Relaxed point defects in NiP2 (Pnnm)

Each is one defect in a periodic cell, named by the atoms that it adds and removes. Nearby atoms may have rearranged, and its site needn't be the most stable one. Unless it was free, the lattice is the bulk crystal's, which may come from another functional.

One interstitial H atom (HNi4P8), relaxed in r2SCAN with the lattice free:
13
Lattice="-0.1078 -0.0956 -7.0544 4.2607 -0.1136 -10.5144 0.1242 -5.3373 10.5061" pbc="T T T"
P 3.399 -2.233 -10.556
P 1.269 -0.778 -8.807
P 3.416 -2.096 -7.012
Ni 2.156 -2.805 -5.294
P 1.272 -0.709 -5.305
Ni 0.017 -0.06 -3.527
H 1.038 -3.33 -2.426
P 3.077 -4.854 -1.798
Ni 2.306 -2.714 -1.663
P 0.933 -3.408 0.003
Ni 0.017 -0.05 -0.049
P 3.159 -4.791 1.736
P 0.763 -3.42 3.225
